Relaxed structures: monolayer InSe on AuAl2(111)

The learned potential PET-MAD placed the sheet on the contact. DFT then relaxed the sheet and the contact's outer planes.

The sheet on a slab of the contact (Al72Au36In26Se26), relaxed in r2SCAN+rVV10:
160
Lattice="-4.0071 13.8811 0 -10.0178 -10.4108 0 0 0 30.6576" pbc="T T F"
Al -6.679 -6.941 7.028
Al -9.684 -4.049 7.028
Al -5.677 -2.892 7.028
Al -1.67 -1.735 7.028
Al -8.682 0 7.028
Al -4.675 1.157 7.028
Al -0.668 2.314 7.028
Al -11.688 2.892 7.028
Al -7.68 4.049 7.028
Al -3.673 5.205 7.028
Al -6.679 8.097 7.028
Al -2.671 9.254 7.028
Au -9.016 -6.362 7.778
Au -5.009 -5.205 7.778
Au -8.014 -2.314 7.778
Au -4.007 -1.157 7.778
Au 0 0 7.778
Au -11.02 0.578 7.778
Au -7.012 1.735 7.778
Au -3.005 2.892 7.778
Au -10.018 4.627 7.778
Au -6.011 5.784 7.778
Au -2.004 6.941 7.778
Au -5.009 9.832 7.778
Al -8.348 -8.676 8.652
Al -7.346 -4.627 8.652
Al -3.339 -3.47 8.652
Al -10.352 -1.735 8.652
Al -6.345 -0.578 8.652
Al -2.337 0.578 8.652
Al -9.35 2.314 8.652
Al -5.343 3.47 8.652
Al -1.336 4.627 8.652
Al -8.348 6.362 8.652
Al -4.341 7.519 8.652
Al -3.339 11.568 8.652
Al -9.016 -6.362 10.376
Al -5.009 -5.205 10.376
Al -8.014 -2.314 10.376
Al -4.007 -1.157 10.376
Al 0 0 10.376
Al -11.02 0.578 10.376
Al -7.012 1.735 10.376
Al -3.005 2.892 10.376
Al -10.018 4.627 10.376
Al -6.011 5.784 10.376
Al -2.004 6.941 10.376
Al -5.009 9.832 10.376
Au -8.348 -8.676 11.294
Au -7.346 -4.627 11.294
Au -3.339 -3.47 11.294
Au -10.352 -1.735 11.294
Au -6.345 -0.578 11.294
Au -2.337 0.578 11.294
Au -9.35 2.314 11.294
Au -5.343 3.47 11.294
Au -1.336 4.627 11.294
Au -8.348 6.362 11.294
Au -4.341 7.519 11.294
Au -3.339 11.568 11.294
Al -6.679 -6.941 12.14
Al -9.684 -4.049 12.14
Al -5.677 -2.892 12.14
Al -1.67 -1.735 12.14
Al -8.682 0 12.14
Al -4.675 1.157 12.14
Al -0.668 2.314 12.14
Al -11.688 2.892 12.14
Al -7.68 4.049 12.14
Al -3.673 5.205 12.14
Al -6.679 8.097 12.14
Al -2.671 9.254 12.14
Al -8.348 -8.676 13.921
Al -7.346 -4.627 13.921
Al -3.339 -3.47 13.921
Al -10.352 -1.735 13.921
Al -6.345 -0.578 13.921
Al -2.337 0.578 13.921
Al -9.35 2.314 13.921
Al -5.343 3.47 13.921
Al -1.336 4.627 13.921
Al -8.348 6.362 13.921
Al -4.341 7.519 13.921
Al -3.339 11.568 13.921
Au -9.674 -4.047 14.724
Au -5.703 -2.908 14.746
Au -8.688 0.013 14.738
Au -4.686 1.144 14.739
Au -0.677 2.323 14.726
Au -11.688 2.921 14.746
Au -7.666 4.046 14.738
Au -3.649 5.191 14.745
Au -10.688 6.931 14.727
Au -1.695 -1.724 14.764
Au -12.666 -1.14 14.761
Au -6.671 8.07 14.761
Al -10.01 -10.386 15.516
Al -9.015 -6.361 15.498
Al -5.027 -5.21 15.512
Al -12.006 -3.489 15.518
Al -7.015 1.735 15.535
Al -5.007 9.832 15.454
Al -8.048 -2.303 15.554
Al -4.052 -1.166 15.556
Al -11.007 0.62 15.556
Al -3.002 2.858 15.554
Al -9.991 4.648 15.553
Al -5.981 5.75 15.554
Se -8.939 -1.849 18.023
Se -2.999 1.877 18.031
Se -9.203 5.149 18.037
Se -9.08 -8.75 18.062
Se -11.093 -5.163 18.061
Se -7.01 -5.211 18.067
Se -4.852 -1.649 18.072
Se -11.07 1.509 18.075
Se -7.044 1.726 18.095
Se -5.22 5.315 18.075
Se -3.113 8.618 18.201
Se -7.082 8.743 18.2
Se -4.975 12.102 18.215
In -6.98 -0.652 19.345
In -9.139 2.847 19.346
In -5.021 2.97 19.345
In -9.047 -4.137 19.417
In -0.964 2.942 19.414
In -11.148 6.383 19.414
In -5.086 -3.995 19.472
In -11.038 -0.772 19.461
In -2.903 -0.48 19.468
In -12.997 2.866 19.476
In -3.082 6.305 19.47
In -7.214 6.422 19.458
In -5.059 9.815 19.6
In -9.078 -4.073 22.21
In -7.039 -0.603 22.157
In -9.075 2.871 22.158
In -5.042 2.901 22.157
In -1.016 2.872 22.209
In -11.064 6.376 22.208
In -5.059 -4.01 22.27
In -11.069 -0.645 22.262
In -2.995 -0.563 22.268
In -13.017 2.861 22.273
In -3.083 6.321 22.267
In -7.102 6.382 22.258
In -5.054 9.819 22.373
Se -7.05 1.725 23.392
Se -9.038 -8.684 23.507
Se -11.067 -5.233 23.506
Se -7.067 -5.203 23.505
Se -9.009 -1.756 23.48
Se -5.046 -1.682 23.508
Se -11.006 1.687 23.509
Se -3.059 1.776 23.484
Se -9.092 5.155 23.478
Se -5.108 5.169 23.501
Se -3.036 8.618 23.582
Se -7.103 8.673 23.582
Se -5.016 12.167 23.584

The sheet on a slab of the contact (Al96Au48In26Se26), relaxed in r2SCAN+rVV10:
196
Lattice="-4.0071 13.8811 0 -10.0178 -10.4108 0 0 0 34.1883" pbc="T T F"
Al -8.348 -8.676 6.951
Al -7.346 -4.627 6.951
Al -3.339 -3.47 6.951
Al -10.352 -1.735 6.951
Al -6.345 -0.578 6.951
Al -2.337 0.578 6.951
Al -9.35 2.314 6.951
Al -5.343 3.47 6.951
Al -1.336 4.627 6.951
Al -8.348 6.362 6.951
Al -4.341 7.519 6.951
Al -3.339 11.568 6.951
Au -6.679 -6.941 7.724
Au -9.684 -4.049 7.724
Au -5.677 -2.892 7.724
Au -1.67 -1.735 7.724
Au -8.682 0 7.724
Au -4.675 1.157 7.724
Au -0.668 2.314 7.724
Au -11.688 2.892 7.724
Au -7.68 4.049 7.724
Au -3.673 5.205 7.724
Au -6.679 8.097 7.724
Au -2.671 9.254 7.724
Al -9.016 -6.362 8.655
Al -5.009 -5.205 8.655
Al -8.014 -2.314 8.655
Al -4.007 -1.157 8.655
Al 0 0 8.655
Al -11.02 0.578 8.655
Al -7.012 1.735 8.655
Al -3.005 2.892 8.655
Al -10.018 4.627 8.655
Al -6.011 5.784 8.655
Al -2.004 6.941 8.655
Al -5.009 9.832 8.655
Al -6.679 -6.941 10.325
Al -9.684 -4.049 10.325
Al -5.677 -2.892 10.325
Al -1.67 -1.735 10.325
Al -8.682 0 10.325
Al -4.675 1.157 10.325
Al -0.668 2.314 10.325
Al -11.688 2.892 10.325
Al -7.68 4.049 10.325
Al -3.673 5.205 10.325
Al -6.679 8.097 10.325
Al -2.671 9.254 10.325
Au -9.016 -6.362 11.278
Au -5.009 -5.205 11.278
Au -8.014 -2.314 11.278
Au -4.007 -1.157 11.278
Au 0 0 11.278
Au -11.02 0.578 11.278
Au -7.012 1.735 11.278
Au -3.005 2.892 11.278
Au -10.018 4.627 11.278
Au -6.011 5.784 11.278
Au -2.004 6.941 11.278
Au -5.009 9.832 11.278
Al -8.348 -8.676 12.148
Al -7.346 -4.627 12.148
Al -3.339 -3.47 12.148
Al -10.352 -1.735 12.148
Al -6.345 -0.578 12.148
Al -2.337 0.578 12.148
Al -9.35 2.314 12.148
Al -5.343 3.47 12.148
Al -1.336 4.627 12.148
Al -8.348 6.362 12.148
Al -4.341 7.519 12.148
Al -3.339 11.568 12.148
Al -9.016 -6.362 13.873
Al -5.009 -5.205 13.873
Al -8.014 -2.314 13.873
Al -4.007 -1.157 13.873
Al 0 0 13.873
Al -11.02 0.578 13.873
Al -7.012 1.735 13.873
Al -3.005 2.892 13.873
Al -10.018 4.627 13.873
Al -6.011 5.784 13.873
Al -2.004 6.941 13.873
Al -5.009 9.832 13.873
Au -8.348 -8.676 14.763
Au -7.346 -4.627 14.763
Au -3.339 -3.47 14.763
Au -10.352 -1.735 14.763
Au -6.345 -0.578 14.763
Au -2.337 0.578 14.763
Au -9.35 2.314 14.763
Au -5.343 3.47 14.763
Au -1.336 4.627 14.763
Au -8.348 6.362 14.763
Au -4.341 7.519 14.763
Au -3.339 11.568 14.763
Al -6.679 -6.941 15.658
Al -9.684 -4.049 15.658
Al -5.677 -2.892 15.658
Al -1.67 -1.735 15.658
Al -8.682 0 15.658
Al -4.675 1.157 15.658
Al -0.668 2.314 15.658
Al -11.688 2.892 15.658
Al -7.68 4.049 15.658
Al -3.673 5.205 15.658
Al -6.679 8.097 15.658
Al -2.671 9.254 15.658
Al -8.348 -8.676 17.388
Al -7.346 -4.627 17.388
Al -3.339 -3.47 17.388
Al -10.352 -1.735 17.388
Al -6.345 -0.578 17.388
Al -2.337 0.578 17.388
Al -9.35 2.314 17.388
Al -5.343 3.47 17.388
Al -1.336 4.627 17.388
Al -8.348 6.362 17.388
Al -4.341 7.519 17.388
Al -3.339 11.568 17.388
Au -9.674 -4.043 18.237
Au -8.686 0.015 18.249
Au -4.686 1.146 18.25
Au -0.677 2.323 18.235
Au -7.664 4.043 18.249
Au -10.686 6.926 18.238
Au -5.704 -2.903 18.251
Au -1.7 -1.723 18.258
Au -12.666 -1.131 18.256
Au -11.683 2.919 18.251
Au -3.649 5.19 18.251
Au -6.668 8.067 18.26
Al -5.007 9.836 18.948
Al -10.011 -10.391 19.002
Al -9.016 -6.359 18.999
Al -5.022 -5.21 18.994
Al -12.011 -3.475 18.999
Al -8.051 -2.298 19.085
Al -4.051 -1.166 19.082
Al -11.005 0.623 19.083
Al -7.013 1.733 19.082
Al -2.999 2.855 19.084
Al -9.987 4.646 19.085
Al -5.978 5.746 19.081
Se -8.926 -1.885 21.624
Se -2.966 1.796 21.615
Se -9.145 5.125 21.626
Se -9.033 -8.786 21.684
Se -6.974 -5.25 21.691
Se -11.042 -5.247 21.692
Se -4.841 -1.715 21.658
Se -11.04 1.494 21.659
Se -7.013 1.682 21.677
Se -5.159 5.255 21.655
Se -3.059 8.559 21.791
Se -7.032 8.679 21.814
Se -4.951 12.047 21.809
In -6.952 -0.691 22.928
In -9.094 2.815 22.928
In -4.981 2.911 22.926
In -9.011 -4.169 23.016
In -11.001 -0.788 23.032
In -2.896 -0.543 23.045
In -0.956 2.86 23.017
In -11.086 6.328 23.015
In -5.034 -4.045 23.068
In -12.972 2.815 23.058
In -3.043 6.246 23.058
In -7.146 6.347 23.053
In -5.007 9.758 23.181
In -6.989 -0.651 25.736
In -9.036 2.819 25.735
In -5.002 2.85 25.734
In -9.028 -4.126 25.804
In -11.012 -0.701 25.827
In -2.954 -0.609 25.84
In -12.972 2.812 25.846
In -0.979 2.824 25.805
In -11.028 6.32 25.803
In -7.067 6.318 25.845
In -3.041 6.262 25.847
In -5.018 -4.059 25.856
In -5.005 9.761 25.946
Se -7.011 1.675 26.975
Se -9.002 -8.742 27.099
Se -11.023 -5.28 27.097
Se -7.019 -5.257 27.099
Se -8.96 -1.804 27.062
Se -4.999 -1.73 27.091
Se -10.967 1.628 27.08
Se -3.022 1.723 27.07
Se -9.056 5.096 27.071
Se -5.066 5.115 27.087
Se -2.981 8.566 27.15
Se -4.974 12.112 27.15
Se -7.056 8.618 27.155
